Relaxed surfaces of MnFe2B4 (Immm)

Miller indices refer to the conventional cell with roughly a = 2.8 Å, b = 3.0 Å, c = 12.7 Å. A slab's termination, or an adsorbate's site, needn't be the most stable one. Unless it was free, the lattice is the bulk crystal's, which may come from another functional.

A (112) slab (24 B, 12 Fe and 6 Mn atoms, net moment 9 μB), relaxed in PBEsol:
42
Lattice="4.1218 0 0 -0.0414 6.5236 0 0 0 24.8509" pbc="T T F"
B 0.98 2.09 7.208
B 2.005 5.665 7.299
Fe 3.1 2.465 7.439
B 2.044 0.773 7.56
Mn 4.056 6.48 7.742
B 3.147 4.497 7.754
Fe 1.066 4.015 7.859
B 3.087 1.332 9.065
B -0.013 5.051 9.224
Fe 1.081 1.815 9.262
Mn 2.046 5.861 9.553
Fe 3.128 3.384 9.746
B 0.043 0.142 9.774
B 1.07 3.82 9.878
B 1.082 0.75 11.061
Fe 3.133 1.182 11.18
B 2.103 4.414 11.18
Mn 0.036 5.227 11.453
Fe 1.076 2.748 11.701
B 2.105 6.026 11.722
B 3.141 3.156 11.85
B 3.207 0.113 13
Fe 1.151 0.522 13.15
B 0.08 3.767 13.129
Mn 2.149 4.566 13.398
Fe 3.216 2.088 13.671
B 0.082 5.379 13.671
B 1.145 2.52 13.79
B 1.115 5.973 14.973
B 2.184 3.128 15.076
Fe 3.179 6.409 15.105
Mn 0.14 3.932 15.297
Fe 1.145 1.454 15.589
B 2.198 4.742 15.627
B 3.261 1.937 15.786
Fe 1.119 5.779 16.992
Mn 2.251 3.313 17.109
B 3.16 5.296 17.097
B 0.182 2.497 17.291
Fe 3.248 0.805 17.412
B 1.246 1.18 17.643
B 0.18 4.128 17.551

A (110) slab (24 B, 12 Fe and 6 Mn atoms, net moment 7.4 μB), relaxed in PBEsol with the first 14 atoms held:
42
Lattice="4.1218 0 0 -2.0609 6.1896 0 0 0 25.6126" pbc="T T F"
Mn 0.083 0 11.261
B 2.144 0.851 11.261
B 0.083 5.339 11.261
B 3.195 1.835 12.291
Fe 1.134 2.27 12.291
Fe -0.927 3.92 12.291
B 1.134 4.355 12.291
Mn 2.185 0 13.321
B 0.124 0.851 13.321
B 2.185 5.339 13.321
B 1.175 1.835 14.352
Fe 3.236 2.27 14.352
Fe 1.175 3.92 14.352
B -0.885 4.355 14.352
B 2.074 0.822 7.197
B 0.013 5.368 7.197
Mn 4.11 0 7.464
B 3.189 1.872 7.975
B 1.128 4.317 7.975
Fe 1.134 2.258 8.224
Fe -0.927 3.932 8.224
B 0.023 0.866 9.221
B 2.084 5.323 9.221
Mn 2.082 0 9.303
B 1.115 1.831 10.203
Fe 3.164 2.271 10.227
Fe 1.103 3.919 10.227
B -0.946 4.358 10.203
Mn 0.151 0 15.376
B 2.207 0.846 15.383
B 0.146 5.343 15.383
B 3.267 1.777 16.424
Fe 1.174 2.268 16.386
Fe -0.887 3.921 16.386
B 1.206 4.413 16.424
Mn 2.22 0 17.373
B 0.189 0.833 17.591
B 2.249 5.357 17.591
Fe 3.275 2.328 18.336
Fe 1.214 3.861 18.336
B 1.288 1.852 18.452
B -0.773 4.337 18.452

A (114) slab (28 B, 14 Fe and 7 Mn atoms, net moment 7.9 μB), relaxed in PBEsol:
49
Lattice="4.1218 0 0 1.978 7.436 0 0 0 25.5134" pbc="T T F"
B 4.09 4.386 7.173
Fe 3.161 2.673 7.396
B 1.086 3.157 7.424
Mn 2.011 5.062 7.796
B 4.076 5.9 7.832
B 2.988 7.246 7.782
Fe 3.135 0.118 8.137
Fe 1.039 1.574 8.78
B 2.088 3.295 8.887
B 3.116 1.879 9.201
Mn 4.156 4.022 9.416
B 5.125 6.057 9.453
Fe 3.115 6.488 9.719
B 2.103 4.725 9.814
B 4.213 2.144 10.546
Fe 3.205 0.38 10.672
B 1.15 0.783 10.85
Mn 2.133 2.844 11.028
B 3.16 4.966 11.199
B 4.203 3.564 11.512
Fe 5.217 5.325 11.456
B 2.184 1.022 12.285
Fe 3.154 6.707 12.352
B 5.213 7.068 12.611
Mn 4.246 1.727 12.757
B 1.135 3.821 12.903
B 2.187 2.431 13.228
Fe 3.195 4.182 13.161
B 2.145 7.325 14.002
Fe 5.253 5.564 14.058
B 3.188 5.923 14.314
Mn 2.238 0.609 14.486
B 3.22 2.67 14.663
Fe 1.165 3.073 14.841
B 4.28 1.309 14.967
B 4.245 6.164 15.699
Fe 3.234 4.401 15.794
B 5.345 4.832 16.061
Mn 2.192 6.867 16.097
B 1.254 1.574 16.312
B 2.283 0.158 16.626
Fe 3.332 1.88 16.733
Fe 1.235 3.335 17.376
B 3.361 3.643 17.732
B 2.272 4.989 17.681
Mn 4.337 5.827 17.718
B 3.284 0.296 18.089
Fe 1.21 0.78 18.117
B 2.258 6.503 18.34

A (105) slab (24 B, 12 Fe and 6 Mn atoms, net moment 13 μB), relaxed in PBEsol:
42
Lattice="2.9437 0 0 -1.4718 9.5045 0 0 0 24.5804" pbc="T T F"
B 0 2.104 7.289
B 0 8.004 7.278
Fe 0 4.214 7.569
B 1.472 8.674 7.551
B 1.472 2.787 7.662
Mn 1.472 0.615 7.828
Fe 1.472 6.601 7.77
B 0 5.797 9.001
B 0 0.118 9.193
Fe 0 2.195 9.363
Fe 1.472 4.346 9.558
Mn 0 8.028 9.563
B 1.472 6.411 9.755
B 1.472 0.804 9.921
B 0 3.585 10.915
B 1.472 7.513 11.063
Fe 0 0.029 11.21
Mn 0 5.858 11.329
Fe 1.472 2.223 11.487
B 1.472 4.235 11.638
B 0 8.156 11.805
B 0 1.399 12.775
B 1.472 5.321 12.942
Fe 1.472 7.332 13.093
Mn 0 3.697 13.251
Fe 1.472 0.022 13.371
B 1.472 2.042 13.517
B 0 5.971 13.665
B 1.472 8.752 14.66
B 1.472 3.145 14.826
Mn 0 1.527 15.017
Fe 1.472 5.209 15.022
Fe 0 7.36 15.218
B 0 9.437 15.387
B 0 3.758 15.579
Fe 1.472 2.955 16.81
Mn 1.472 8.94 16.752
B 1.472 6.769 16.918
B 1.472 0.881 17.029
Fe 0 5.342 17.011
B 0 1.551 17.302
B 0 7.451 17.292
